Relaxed structures from a DFT study of an adlayer of CO on Co(0001)

They can include metastable forms and reference structures, such as a clean host or a free molecule. Learned potentials proposed many of the starting structures, and made any amorphous part.

A slab (CCo64O, net moment 103.1 μB), relaxed in rev-vdW-DF2 with the first 32 atoms held:
66
Lattice="9.913 0 0 -4.9565 8.5849 0 0 0 22.5" pbc="T T F"
Co 0 1.431 6
Co 2.478 1.431 6
Co 4.957 1.431 6
Co 7.435 1.431 6
Co -1.239 3.577 6
Co 1.239 3.577 6
Co 3.717 3.577 6
Co 6.196 3.577 6
Co -2.478 5.723 6
Co 0 5.723 6
Co 2.478 5.723 6
Co 4.957 5.723 6
Co -3.717 7.87 6
Co -1.239 7.87 6
Co 1.239 7.87 6
Co 3.717 7.87 6
Co 1.239 0.715 8.001
Co 3.717 0.715 8.001
Co 6.196 0.715 8.001
Co 8.674 0.715 8.001
Co 0 2.862 8.001
Co 2.478 2.862 8.001
Co 4.957 2.862 8.001
Co 7.435 2.862 8.001
Co -1.239 5.008 8.001
Co 1.239 5.008 8.001
Co 3.717 5.008 8.001
Co 6.196 5.008 8.001
Co -2.478 7.154 8.001
Co 0 7.154 8.001
Co 2.478 7.154 8.001
Co 4.957 7.154 8.001
Co 0.004 1.425 10.038
Co 2.485 1.426 10.04
Co 4.965 1.426 10.04
Co 7.446 1.427 10.038
Co 1.246 3.576 10.039
Co 3.725 3.573 10.039
Co 6.204 3.576 10.038
Co -2.473 5.716 10.037
Co 0.008 5.715 10.037
Co 2.485 5.719 10.044
Co 4.964 5.719 10.045
Co -3.711 7.864 10.039
Co -1.231 7.864 10.04
Co 1.247 7.864 10.039
Co 3.724 7.865 10.044
Co -1.232 3.573 10.062
Co 1.244 0.714 11.976
Co 3.723 0.711 11.979
Co 6.203 0.715 11.976
Co 8.68 0.698 11.98
Co 0.019 2.849 12.037
Co 7.427 2.849 12.037
Co 2.481 2.857 11.976
Co 4.965 2.858 11.976
Co -1.233 5.018 12.038
Co 1.256 5.01 11.981
Co 3.723 5 11.984
Co 6.191 5.011 11.982
Co -2.471 7.146 11.976
Co 0.003 7.146 11.976
Co 2.479 7.153 11.984
Co 4.966 7.152 11.984
C -1.231 3.571 13.373
O -1.231 3.567 14.562

A slab (CCo64O, net moment 103.2 μB), relaxed in rev-vdW-DF2 with the first 32 atoms held:
66
Lattice="9.913 0 0 -4.9565 8.5849 0 0 0 22.5" pbc="T T F"
Co 0 1.431 6
Co 2.478 1.431 6
Co 4.957 1.431 6
Co 7.435 1.431 6
Co -1.239 3.577 6
Co 1.239 3.577 6
Co 3.717 3.577 6
Co 6.196 3.577 6
Co -2.478 5.723 6
Co 0 5.723 6
Co 2.478 5.723 6
Co 4.957 5.723 6
Co -3.717 7.87 6
Co -1.239 7.87 6
Co 1.239 7.87 6
Co 3.717 7.87 6
Co 1.239 0.715 8.001
Co 3.717 0.715 8.001
Co 6.196 0.715 8.001
Co 8.674 0.715 8.001
Co 0 2.862 8.001
Co 2.478 2.862 8.001
Co 4.957 2.862 8.001
Co 7.435 2.862 8.001
Co -1.239 5.008 8.001
Co 1.239 5.008 8.001
Co 3.717 5.008 8.001
Co 6.196 5.008 8.001
Co -2.478 7.154 8.001
Co 0 7.154 8.001
Co 2.478 7.154 8.001
Co 4.957 7.154 8.001
Co 0.009 1.425 10.034
Co 2.486 1.426 10.037
Co 4.963 1.426 10.035
Co 7.442 1.436 10.04
Co -1.24 3.568 10.04
Co 1.245 3.572 10.042
Co 3.727 3.573 10.043
Co 6.211 3.568 10.039
Co -2.471 5.719 10.035
Co 0.005 5.718 10.042
Co 2.485 5.719 10.041
Co 4.965 5.717 10.043
Co -3.709 7.865 10.037
Co -1.232 7.865 10.038
Co 1.246 7.867 10.042
Co 3.724 7.867 10.042
Co 1.245 0.712 11.976
Co 3.721 0.712 11.976
Co 6.196 0.704 11.976
Co 8.683 0.704 11.976
Co 0.014 2.859 11.976
Co 2.482 2.856 11.98
Co 4.951 2.86 11.976
Co -1.23 5.012 11.977
Co 1.245 5.006 11.983
Co 3.72 5.006 11.984
Co 6.194 5.013 11.976
Co 2.483 7.149 11.983
Co -2.474 7.152 11.976
Co 0.002 7.153 11.981
Co 4.963 7.153 11.981
Co 7.438 2.859 12.083
C 7.433 2.852 13.824
O 7.428 2.849 14.983

A slab (CCo64O, net moment 103.2 μB), relaxed in rev-vdW-DF2 with the first 32 atoms held:
66
Lattice="9.913 0 0 -4.9565 8.5849 0 0 0 22.5" pbc="T T F"
Co 0 1.431 6
Co 2.478 1.431 6
Co 4.957 1.431 6
Co 7.435 1.431 6
Co -1.239 3.577 6
Co 1.239 3.577 6
Co 3.717 3.577 6
Co 6.196 3.577 6
Co -2.478 5.723 6
Co 0 5.723 6
Co 2.478 5.723 6
Co 4.957 5.723 6
Co -3.717 7.87 6
Co -1.239 7.87 6
Co 1.239 7.87 6
Co 3.717 7.87 6
Co 1.239 0.715 8.001
Co 3.717 0.715 8.001
Co 6.196 0.715 8.001
Co 8.674 0.715 8.001
Co 0 2.862 8.001
Co 2.478 2.862 8.001
Co 4.957 2.862 8.001
Co 7.435 2.862 8.001
Co -1.239 5.008 8.001
Co 1.239 5.008 8.001
Co 3.717 5.008 8.001
Co 6.196 5.008 8.001
Co -2.478 7.154 8.001
Co 0 7.154 8.001
Co 2.478 7.154 8.001
Co 4.957 7.154 8.001
Co 0.006 1.426 10.033
Co 2.486 1.43 10.038
Co 4.965 1.426 10.032
Co 7.442 1.426 10.038
Co -1.233 3.573 10.032
Co 1.249 3.575 10.05
Co 3.722 3.574 10.05
Co 6.204 3.572 10.032
Co -2.471 5.721 10.041
Co 0.009 5.718 10.036
Co 2.485 5.716 10.05
Co 4.962 5.717 10.038
Co -3.711 7.866 10.04
Co -1.233 7.865 10.041
Co 1.246 7.866 10.032
Co 3.725 7.867 10.033
Co 1.243 0.717 11.977
Co 3.723 0.716 11.976
Co 6.199 0.712 11.973
Co 8.68 0.712 11.973
Co -0.007 2.853 11.972
Co 2.482 2.854 12.037
Co 4.972 2.852 11.972
Co 7.439 2.86 11.973
Co -1.231 5.004 11.977
Co 1.241 5.007 12.041
Co 3.726 5.008 12.037
Co 6.197 5.003 11.976
Co 0.007 7.149 11.977
Co 4.957 7.15 11.977
Co -2.474 7.152 11.982
Co 2.482 7.165 11.972
C 2.472 4.297 13.4
O 2.494 4.284 14.586

A slab (CCo64O, net moment 103 μB), relaxed in rev-vdW-DF2 with the first 32 atoms held:
66
Lattice="9.913 0 0 -4.9565 8.5849 0 0 0 22.5" pbc="T T F"
Co 0 1.431 6
Co 2.478 1.431 6
Co 4.957 1.431 6
Co 7.435 1.431 6
Co -1.239 3.577 6
Co 1.239 3.577 6
Co 3.717 3.577 6
Co 6.196 3.577 6
Co -2.478 5.723 6
Co 0 5.723 6
Co 2.478 5.723 6
Co 4.957 5.723 6
Co -3.717 7.87 6
Co -1.239 7.87 6
Co 1.239 7.87 6
Co 3.717 7.87 6
Co 1.239 0.715 8.001
Co 3.717 0.715 8.001
Co 6.196 0.715 8.001
Co 8.674 0.715 8.001
Co 0 2.862 8.001
Co 2.478 2.862 8.001
Co 4.957 2.862 8.001
Co 7.435 2.862 8.001
Co -1.239 5.008 8.001
Co 1.239 5.008 8.001
Co 3.717 5.008 8.001
Co 6.196 5.008 8.001
Co -2.478 7.154 8.001
Co 0 7.154 8.001
Co 2.478 7.154 8.001
Co 4.957 7.154 8.001
Co 0.008 1.426 10.036
Co 2.485 1.427 10.041
Co 4.964 1.426 10.036
Co 7.443 1.425 10.037
Co -1.23 3.573 10.037
Co 1.251 3.573 10.035
Co 3.722 3.572 10.036
Co 6.202 3.573 10.037
Co -2.47 5.72 10.036
Co 0.009 5.723 10.034
Co 4.963 5.722 10.036
Co -3.711 7.865 10.041
Co -1.231 7.865 10.043
Co 1.244 7.862 10.035
Co 3.727 7.861 10.035
Co 2.486 5.719 10.059
Co 1.241 0.715 11.98
Co 3.727 0.714 11.981
Co 6.203 0.708 11.972
Co 8.678 0.709 11.973
Co 2.485 2.846 11.978
Co 0.008 2.862 11.972
Co 4.961 2.862 11.973
Co 7.441 2.858 11.975
Co -1.229 5.005 11.972
Co 1.233 4.995 12.034
Co 3.734 4.998 12.035
Co 6.198 5.004 11.973
Co -2.472 7.146 11.981
Co -0.005 7.157 11.978
Co 2.486 7.166 12.034
Co 4.973 7.157 11.978
C 2.483 5.72 13.371
O 2.479 5.723 14.56

A slab (C4Co64O4, net moment 101 μB), relaxed in rev-vdW-DF2 with the first 32 atoms held:
72
Lattice="9.913 0 0 -4.9565 8.5849 0 0 0 22.5" pbc="T T F"
Co 0 1.431 6
Co 2.478 1.431 6
Co 4.957 1.431 6
Co 7.435 1.431 6
Co -1.239 3.577 6
Co 1.239 3.577 6
Co 3.717 3.577 6
Co 6.196 3.577 6
Co -2.478 5.723 6
Co 0 5.723 6
Co 2.478 5.723 6
Co 4.957 5.723 6
Co -3.717 7.87 6
Co -1.239 7.87 6
Co 1.239 7.87 6
Co 3.717 7.87 6
Co 1.239 0.715 8.001
Co 3.717 0.715 8.001
Co 6.196 0.715 8.001
Co 8.674 0.715 8.001
Co 0 2.862 8.001
Co 2.478 2.862 8.001
Co 4.957 2.862 8.001
Co 7.435 2.862 8.001
Co -1.239 5.008 8.001
Co 1.239 5.008 8.001
Co 3.717 5.008 8.001
Co 6.196 5.008 8.001
Co -2.478 7.154 8.001
Co 0 7.154 8.001
Co 2.478 7.154 8.001
Co 4.957 7.154 8.001
Co 0.006 1.431 10.027
Co 2.489 1.433 10.042
Co 4.955 1.425 10.032
Co 7.442 1.43 10.021
Co -1.235 3.579 10.026
Co 1.256 3.583 10.038
Co 3.716 3.571 10.033
Co 6.199 3.574 10.029
Co -2.472 5.723 10.027
Co 0.01 5.726 10.042
Co 2.477 5.717 10.032
Co 4.964 5.723 10.021
Co -3.713 7.872 10.026
Co -1.223 7.876 10.038
Co 1.237 7.864 10.033
Co 3.721 7.867 10.029
Co 6.224 0.729 11.942
Co 3.746 5.021 11.942
Co 1.219 0.702 11.951
Co 8.679 0.715 11.955
Co -0.006 2.858 11.984
Co 4.974 2.868 11.983
Co 7.439 2.861 11.954
Co -1.259 4.995 11.951
Co 6.2 5.007 11.955
Co -2.484 7.15 11.984
Co 2.496 7.16 11.983
Co 4.961 7.153 11.954
Co 3.718 0.728 12.117
Co 2.49 2.85 12.119
Co 1.24 5.02 12.117
Co 0.012 7.143 12.119
C 1.305 3.612 13.43
C -1.174 7.905 13.43
C 3.674 2.123 13.458
C 1.196 6.415 13.457
O 3.934 2.268 14.601
O 1.038 3.461 14.574
O 1.456 6.561 14.601
O -1.44 7.754 14.574

A slab (C4Co64O4, net moment 101.1 μB), relaxed in rev-vdW-DF2 with the first 32 atoms held:
72
Lattice="9.913 0 0 -4.9565 8.5849 0 0 0 22.5" pbc="T T F"
Co 0 1.431 6
Co 2.478 1.431 6
Co 4.957 1.431 6
Co 7.435 1.431 6
Co -1.239 3.577 6
Co 1.239 3.577 6
Co 3.717 3.577 6
Co 6.196 3.577 6
Co -2.478 5.723 6
Co 0 5.723 6
Co 2.478 5.723 6
Co 4.957 5.723 6
Co -3.717 7.87 6
Co -1.239 7.87 6
Co 1.239 7.87 6
Co 3.717 7.87 6
Co 1.239 0.715 8.001
Co 3.717 0.715 8.001
Co 6.196 0.715 8.001
Co 8.674 0.715 8.001
Co 0 2.862 8.001
Co 2.478 2.862 8.001
Co 4.957 2.862 8.001
Co 7.435 2.862 8.001
Co -1.239 5.008 8.001
Co 1.239 5.008 8.001
Co 3.717 5.008 8.001
Co 6.196 5.008 8.001
Co -2.478 7.154 8.001
Co 0 7.154 8.001
Co 2.478 7.154 8.001
Co 4.957 7.154 8.001
Co -0.002 1.43 10.039
Co 2.482 1.429 10.039
Co 4.955 1.43 10.039
Co 7.438 1.429 10.039
Co -1.238 3.576 10.022
Co 1.239 3.58 10.039
Co 3.718 3.576 10.022
Co 6.196 3.579 10.039
Co -2.48 5.722 10.039
Co 0.004 5.721 10.038
Co 2.477 5.722 10.038
Co 4.96 5.721 10.038
Co -3.716 7.869 10.021
Co -1.239 7.872 10.038
Co 1.24 7.869 10.021
Co 3.718 7.872 10.038
Co 1.24 0.717 11.963
Co 6.196 0.716 11.963
Co 0.001 2.861 11.964
Co 2.478 2.861 11.963
Co 4.957 2.861 11.964
Co 7.435 2.861 11.963
Co -1.238 5.008 11.963
Co 3.718 5.008 11.963
Co -2.477 7.153 11.963
Co 0 7.153 11.963
Co 2.479 7.154 11.963
Co 4.956 7.153 11.962
Co 3.717 0.715 12.065
Co 8.673 0.715 12.065
Co 1.239 5.009 12.065
Co 6.195 5.009 12.065
C 3.726 0.678 13.807
C 8.692 0.679 13.807
C 1.268 5.029 13.807
C 6.217 5.025 13.807
O 3.73 0.654 14.965
O 8.704 0.656 14.965
O 1.286 5.043 14.965
O 6.23 5.038 14.966

A slab (C4Co64O4, net moment 100.3 μB), relaxed in rev-vdW-DF2 with the first 32 atoms held:
72
Lattice="9.913 0 0 -4.9565 8.5849 0 0 0 22.5" pbc="T T F"
Co 0 1.431 6
Co 2.478 1.431 6
Co 4.957 1.431 6
Co 7.435 1.431 6
Co -1.239 3.577 6
Co 1.239 3.577 6
Co 3.717 3.577 6
Co 6.196 3.577 6
Co -2.478 5.723 6
Co 0 5.723 6
Co 2.478 5.723 6
Co 4.957 5.723 6
Co -3.717 7.87 6
Co -1.239 7.87 6
Co 1.239 7.87 6
Co 3.717 7.87 6
Co 1.239 0.715 8.001
Co 3.717 0.715 8.001
Co 6.196 0.715 8.001
Co 8.674 0.715 8.001
Co 0 2.862 8.001
Co 2.478 2.862 8.001
Co 4.957 2.862 8.001
Co 7.435 2.862 8.001
Co -1.239 5.008 8.001
Co 1.239 5.008 8.001
Co 3.717 5.008 8.001
Co 6.196 5.008 8.001
Co -2.478 7.154 8.001
Co 0 7.154 8.001
Co 2.478 7.154 8.001
Co 4.957 7.154 8.001
Co 0.003 1.43 10.025
Co 2.486 1.433 10.029
Co 4.954 1.432 10.027
Co 7.438 1.428 10.024
Co -1.237 3.58 10.023
Co 1.251 3.57 10.046
Co 3.719 3.569 10.029
Co 6.188 3.569 10.047
Co -2.473 5.72 10.024
Co -0.002 5.719 10.023
Co 2.481 5.72 10.025
Co 4.957 5.72 10.025
Co -3.715 7.87 10.025
Co -1.236 7.879 10.046
Co 1.243 7.868 10.024
Co 3.721 7.867 10.019
Co 1.216 0.701 11.948
Co 6.222 0.699 11.945
Co -1.237 5.006 11.944
Co 3.718 5.034 11.948
Co 8.677 0.711 11.952
Co -0.012 2.856 11.997
Co 7.45 2.856 11.998
Co 1.237 5.02 11.997
Co 6.201 5.021 11.998
Co -2.488 7.142 11.997
Co 0.012 7.142 11.997
Co 2.483 7.153 11.952
Co 4.957 7.153 11.951
Co 3.723 0.727 12.114
Co 2.492 2.853 12.12
Co 4.949 2.851 12.112
C 6.169 3.549 13.379
C 1.278 3.556 13.387
C -1.227 7.907 13.379
C 3.699 2.152 13.507
O 1.057 3.68 14.544
O 6.372 3.679 14.539
O -1.24 7.662 14.537
O 3.715 2.147 14.686

A slab (C4Co64O4, net moment 100.8 μB), relaxed in rev-vdW-DF2 with the first 32 atoms held:
72
Lattice="9.913 0 0 -4.9565 8.5849 0 0 0 22.5" pbc="T T F"
Co 0 1.431 6
Co 2.478 1.431 6
Co 4.957 1.431 6
Co 7.435 1.431 6
Co -1.239 3.577 6
Co 1.239 3.577 6
Co 3.717 3.577 6
Co 6.196 3.577 6
Co -2.478 5.723 6
Co 0 5.723 6
Co 2.478 5.723 6
Co 4.957 5.723 6
Co -3.717 7.87 6
Co -1.239 7.87 6
Co 1.239 7.87 6
Co 3.717 7.87 6
Co 1.239 0.715 8.001
Co 3.717 0.715 8.001
Co 6.196 0.715 8.001
Co 8.674 0.715 8.001
Co 0 2.862 8.001
Co 2.478 2.862 8.001
Co 4.957 2.862 8.001
Co 7.435 2.862 8.001
Co -1.239 5.008 8.001
Co 1.239 5.008 8.001
Co 3.717 5.008 8.001
Co 6.196 5.008 8.001
Co -2.478 7.154 8.001
Co 0 7.154 8.001
Co 2.478 7.154 8.001
Co 4.957 7.154 8.001
Co -0.002 1.434 10.03
Co 2.485 1.427 10.028
Co 4.955 1.425 10.028
Co 7.433 1.426 10.044
Co -1.231 3.573 10.024
Co 1.234 3.572 10.028
Co 3.718 3.583 10.028
Co 6.198 3.576 10.028
Co -2.477 5.722 10.039
Co 0.001 5.724 10.028
Co 2.485 5.723 10.03
Co 4.95 5.717 10.025
Co -3.717 7.867 10.027
Co -1.24 7.878 10.024
Co 1.245 7.868 10.045
Co 3.715 7.874 10.044
Co 2.477 2.861 11.948
Co 1.227 0.706 11.954
Co 6.197 0.717 12.031
Co 8.674 0.713 12.029
Co 4.969 2.856 11.956
Co 7.429 2.88 11.957
Co -1.246 5.009 11.964
Co 1.234 5.022 11.955
Co 6.199 5.012 11.965
Co -2.478 7.15 11.964
Co -0.014 7.141 11.956
Co 4.973 7.149 11.953
Co 2.472 7.152 12.027
Co 3.721 0.713 12.056
Co -0.008 2.859 12.058
Co 3.717 5.012 12.057
C 7.432 0.008 13.385
C 3.76 0.736 13.8
C -0.006 2.824 13.801
C 3.694 5.01 13.801
O 2.485 8.578 14.572
O 3.779 0.756 14.957
O 0.001 2.801 14.958
O 3.676 5.006 14.958

A slab (C6Co64O6, net moment 98 μB), relaxed in rev-vdW-DF2 with the first 32 atoms held:
76
Lattice="9.913 0 0 -4.9565 8.5849 0 0 0 22.5" pbc="T T F"
Co 0 1.431 6
Co 2.478 1.431 6
Co 4.957 1.431 6
Co 7.435 1.431 6
Co -1.239 3.577 6
Co 1.239 3.577 6
Co 3.717 3.577 6
Co 6.196 3.577 6
Co -2.478 5.723 6
Co 0 5.723 6
Co 2.478 5.723 6
Co 4.957 5.723 6
Co -3.717 7.87 6
Co -1.239 7.87 6
Co 1.239 7.87 6
Co 3.717 7.87 6
Co 1.239 0.715 8.001
Co 3.717 0.715 8.001
Co 6.196 0.715 8.001
Co 8.674 0.715 8.001
Co 0 2.862 8.001
Co 2.478 2.862 8.001
Co 4.957 2.862 8.001
Co 7.435 2.862 8.001
Co -1.239 5.008 8.001
Co 1.239 5.008 8.001
Co 3.717 5.008 8.001
Co 6.196 5.008 8.001
Co -2.478 7.154 8.001
Co 0 7.154 8.001
Co 2.478 7.154 8.001
Co 4.957 7.154 8.001
Co 0.002 1.438 10.031
Co 2.485 1.42 10.024
Co 4.953 1.433 10.011
Co 7.438 1.432 10.014
Co -1.233 3.57 10.026
Co 1.24 3.576 10.022
Co 3.73 3.576 10.024
Co 6.188 3.569 10.033
Co -2.471 5.719 10.021
Co 0.009 5.721 10.026
Co 2.473 5.718 10.031
Co 4.956 5.723 10.014
Co -3.718 7.87 10.014
Co -1.236 7.88 10.033
Co 1.24 7.866 10.014
Co 3.721 7.867 10.014
Co 6.222 0.7 11.922
Co 2.497 2.851 11.941
Co 4.969 7.147 11.933
Co 1.225 0.696 11.98
Co 8.662 0.706 11.983
Co 7.428 2.857 11.981
Co -1.232 5.003 11.951
Co 3.727 5.029 11.98
Co 6.193 5.024 11.98
Co -2.493 7.148 11.98
Co 0.001 7.163 11.981
Co 2.48 7.169 11.983
Co 3.729 0.725 12.121
Co 4.954 2.847 12.121
Co 0.005 2.872 12.11
Co 1.233 4.998 12.11
C -0.042 1.496 13.382
C 6.102 3.607 13.389
C 2.401 5.727 13.382
C -1.312 7.936 13.389
C 3.78 2.11 13.457
C 0.067 4.254 13.454
O -0.006 1.233 14.534
O 6.357 3.706 14.539
O 2.647 5.827 14.534
O -1.271 7.664 14.539
O 3.509 2.267 14.595
O -0.178 4.395 14.598

A slab (C6Co64O6, net moment 98.7 μB), relaxed in rev-vdW-DF2 with the first 32 atoms held:
76
Lattice="9.913 0 0 -4.9565 8.5849 0 0 0 22.5" pbc="T T F"
Co 0 1.431 6
Co 2.478 1.431 6
Co 4.957 1.431 6
Co 7.435 1.431 6
Co -1.239 3.577 6
Co 1.239 3.577 6
Co 3.717 3.577 6
Co 6.196 3.577 6
Co -2.478 5.723 6
Co 0 5.723 6
Co 2.478 5.723 6
Co 4.957 5.723 6
Co -3.717 7.87 6
Co -1.239 7.87 6
Co 1.239 7.87 6
Co 3.717 7.87 6
Co 1.239 0.715 8.001
Co 3.717 0.715 8.001
Co 6.196 0.715 8.001
Co 8.674 0.715 8.001
Co 0 2.862 8.001
Co 2.478 2.862 8.001
Co 4.957 2.862 8.001
Co 7.435 2.862 8.001
Co -1.239 5.008 8.001
Co 1.239 5.008 8.001
Co 3.717 5.008 8.001
Co 6.196 5.008 8.001
Co -2.478 7.154 8.001
Co 0 7.154 8.001
Co 2.478 7.154 8.001
Co 4.957 7.154 8.001
Co -0.004 1.44 10.015
Co 2.482 1.433 10.042
Co 4.959 1.427 10.045
Co 7.432 1.428 10.02
Co -1.236 3.575 10.027
Co 1.235 3.571 10.011
Co 3.717 3.576 10.049
Co 6.19 3.578 10.02
Co -2.484 5.721 10.018
Co -0.002 5.727 10.021
Co 2.478 5.725 10.022
Co 4.971 5.732 10.029
Co -3.723 7.868 10.022
Co -1.238 7.874 10.022
Co 1.222 7.87 10.03
Co 3.714 7.866 10.026
Co 1.239 0.712 11.943
Co 8.683 0.721 11.948
Co 7.433 2.861 11.947
Co -1.24 5.003 11.948
Co 1.255 4.995 11.943
Co -2.494 7.162 11.943
Co 3.719 0.707 12.012
Co 6.239 0.712 12.027
Co 0.01 2.861 12.036
Co 2.475 2.868 12.024
Co 4.936 2.855 12.026
Co 3.717 5.023 11.953
Co 6.193 4.976 12.038
Co -0.015 7.136 12.038
Co 2.464 7.143 11.954
Co 4.945 7.166 12.04
C 3.624 2.212 13.386
C 6.648 0.81 13.726
C 6.439 4.573 13.723
C -0.347 6.808 13.723
C 0.041 2.86 13.78
C 4.866 7.423 13.764
O 3.69 2.123 14.567
O 6.88 0.858 14.859
O 0.05 2.859 14.937
O 6.581 4.358 14.853
O -0.539 6.623 14.852
O 4.828 7.574 14.911

A slab (C6Co64O6, net moment 99 μB), relaxed in rev-vdW-DF2 with the first 32 atoms held:
76
Lattice="9.913 0 0 -4.9565 8.5849 0 0 0 22.5" pbc="T T F"
Co 0 1.431 6
Co 2.478 1.431 6
Co 4.957 1.431 6
Co 7.435 1.431 6
Co -1.239 3.577 6
Co 1.239 3.577 6
Co 3.717 3.577 6
Co 6.196 3.577 6
Co -2.478 5.723 6
Co 0 5.723 6
Co 2.478 5.723 6
Co 4.957 5.723 6
Co -3.717 7.87 6
Co -1.239 7.87 6
Co 1.239 7.87 6
Co 3.717 7.87 6
Co 1.239 0.715 8.001
Co 3.717 0.715 8.001
Co 6.196 0.715 8.001
Co 8.674 0.715 8.001
Co 0 2.862 8.001
Co 2.478 2.862 8.001
Co 4.957 2.862 8.001
Co 7.435 2.862 8.001
Co -1.239 5.008 8.001
Co 1.239 5.008 8.001
Co 3.717 5.008 8.001
Co 6.196 5.008 8.001
Co -2.478 7.154 8.001
Co 0 7.154 8.001
Co 2.478 7.154 8.001
Co 4.957 7.154 8.001
Co -0.001 1.435 10.038
Co 2.476 1.427 10.027
Co 4.962 1.432 10.017
Co 7.439 1.432 10.009
Co -1.234 3.572 10.039
Co 1.236 3.573 10.041
Co 3.718 3.569 10.014
Co 6.197 3.58 10.018
Co -2.479 5.725 10.037
Co -0.004 5.719 10.012
Co 2.475 5.727 10.018
Co 4.959 5.725 10.02
Co -3.713 7.87 10.039
Co -1.239 7.863 10.033
Co 1.243 7.868 10.021
Co 3.717 7.864 10.018
Co 6.21 0.72 11.931
Co 8.671 0.695 11.94
Co 1.243 5.02 11.941
Co 3.701 4.993 11.928
Co 1.227 0.724 11.99
Co 3.736 0.719 11.977
Co 2.481 2.856 11.995
Co 4.958 2.859 12.022
Co 7.427 2.856 11.995
Co -1.227 5.002 11.988
Co 6.181 5.009 11.977
Co 0.01 7.141 11.991
Co 2.481 7.15 12.033
Co 4.961 7.156 11.998
Co -2.485 7.15 12.127
Co 0.007 2.856 12.15
C 1.204 2.221 13.431
C -1.217 3.51 13.402
C -3.67 6.509 13.416
C -1.276 7.81 13.383
C 4.964 2.858 13.77
C 2.491 7.146 13.78
O -1.043 7.982 14.532
O 1.439 2.068 14.58
O -1.452 3.674 14.552
O 6.028 6.342 14.567
O 4.966 2.858 14.924
O 2.494 7.144 14.935

A slab (C6Co64O6, net moment 98.4 μB), relaxed in rev-vdW-DF2 with the first 32 atoms held:
76
Lattice="9.913 0 0 -4.9565 8.5849 0 0 0 22.5" pbc="T T F"
Co 0 1.431 6
Co 2.478 1.431 6
Co 4.957 1.431 6
Co 7.435 1.431 6
Co -1.239 3.577 6
Co 1.239 3.577 6
Co 3.717 3.577 6
Co 6.196 3.577 6
Co -2.478 5.723 6
Co 0 5.723 6
Co 2.478 5.723 6
Co 4.957 5.723 6
Co -3.717 7.87 6
Co -1.239 7.87 6
Co 1.239 7.87 6
Co 3.717 7.87 6
Co 1.239 0.715 8.001
Co 3.717 0.715 8.001
Co 6.196 0.715 8.001
Co 8.674 0.715 8.001
Co 0 2.862 8.001
Co 2.478 2.862 8.001
Co 4.957 2.862 8.001
Co 7.435 2.862 8.001
Co -1.239 5.008 8.001
Co 1.239 5.008 8.001
Co 3.717 5.008 8.001
Co 6.196 5.008 8.001
Co -2.478 7.154 8.001
Co 0 7.154 8.001
Co 2.478 7.154 8.001
Co 4.957 7.154 8.001
Co 0.001 1.435 10.013
Co 2.483 1.429 10.027
Co 4.961 1.417 10.017
Co 7.432 1.434 10.007
Co 1.233 3.576 10.004
Co 6.198 3.581 10.045
Co -2.474 5.715 10.032
Co -0.008 5.724 10.032
Co 2.471 5.723 10.024
Co 4.958 5.725 9.993
Co -3.727 7.867 10.009
Co -1.243 7.869 10.042
Co 1.233 7.88 10.027
Co 3.72 7.866 10.016
Co -1.232 3.571 10.05
Co 3.713 3.576 10.053
Co 1.245 0.716 11.934
Co 8.676 0.72 11.927
Co 1.226 5.023 11.942
Co 2.462 7.142 11.939
Co 3.72 0.714 12.004
Co 6.227 0.738 12.029
Co 0.037 2.849 12.03
Co 4.943 2.836 12.007
Co 2.471 2.867 12.017
Co 7.427 2.878 12.02
Co -1.235 5.001 12.008
Co 3.722 5.018 12.007
Co 6.201 5.027 11.998
Co 4.957 7.145 12.017
Co -2.499 7.166 12.003
Co 0.007 7.154 12.022
C 3.682 3.594 13.347
C 7.305 4.282 13.376
C -1.26 7.769 13.353
C 6.497 0.905 13.751
C 0.27 2.65 13.755
C 4.987 7.09 13.762
O 3.74 3.593 14.534
O -1.279 7.849 14.537
O 7.382 4.31 14.557
O 6.65 0.986 14.894
O 0.386 2.528 14.898
O 5.007 7.066 14.917

A slab (C8Co64O8, net moment 95.5 μB), relaxed in rev-vdW-DF2 with the first 32 atoms held:
80
Lattice="9.913 0 0 -4.9565 8.5849 0 0 0 22.5" pbc="T T F"
Co 0 1.431 6
Co 2.478 1.431 6
Co 4.957 1.431 6
Co 7.435 1.431 6
Co -1.239 3.577 6
Co 1.239 3.577 6
Co 3.717 3.577 6
Co 6.196 3.577 6
Co -2.478 5.723 6
Co 0 5.723 6
Co 2.478 5.723 6
Co 4.957 5.723 6
Co -3.717 7.87 6
Co -1.239 7.87 6
Co 1.239 7.87 6
Co 3.717 7.87 6
Co 1.239 0.715 8.001
Co 3.717 0.715 8.001
Co 6.196 0.715 8.001
Co 8.674 0.715 8.001
Co 0 2.862 8.001
Co 2.478 2.862 8.001
Co 4.957 2.862 8.001
Co 7.435 2.862 8.001
Co -1.239 5.008 8.001
Co 1.239 5.008 8.001
Co 3.717 5.008 8.001
Co 6.196 5.008 8.001
Co -2.478 7.154 8.001
Co 0 7.154 8.001
Co 2.478 7.154 8.001
Co 4.957 7.154 8.001
Co -0.011 1.437 10.012
Co 2.487 1.426 10.01
Co 4.956 1.431 10.025
Co 7.443 1.426 10.01
Co -1.231 3.572 10.01
Co 1.238 3.578 10.025
Co 3.726 3.572 10.01
Co 6.185 3.583 10.012
Co -2.479 5.724 10.025
Co 0.008 5.718 10.01
Co 2.467 5.73 10.012
Co 4.965 5.719 10.01
Co -3.709 7.864 10.01
Co -1.25 7.876 10.012
Co 1.248 7.865 10.01
Co 3.717 7.87 10.025
Co 1.229 0.721 11.933
Co 6.207 0.709 11.939
Co 2.489 2.855 11.939
Co 7.425 2.867 11.933
Co -1.228 5.001 11.939
Co 3.708 5.013 11.932
Co 4.968 7.147 11.939
Co -0.01 7.16 11.932
Co 3.715 0.727 12.08
Co 8.663 0.712 12.081
Co -0.003 2.873 12.08
Co 4.945 2.858 12.081
Co 1.228 5.005 12.081
Co 6.193 5.019 12.08
Co -2.489 7.151 12.081
Co 2.475 7.165 12.08
C -0.063 1.466 13.395
C 3.783 2.109 13.427
C 6.133 3.613 13.395
C 0.067 4.256 13.427
C 2.417 5.758 13.394
C -3.649 6.402 13.427
C -1.3 7.904 13.394
C 2.545 8.547 13.427
O 0.213 1.309 14.532
O 6.408 3.454 14.532
O 2.694 5.599 14.531
O -1.023 7.746 14.531
O 7.242 0.111 14.567
O 3.523 2.257 14.567
O -0.193 4.405 14.567
O 6.004 6.551 14.567
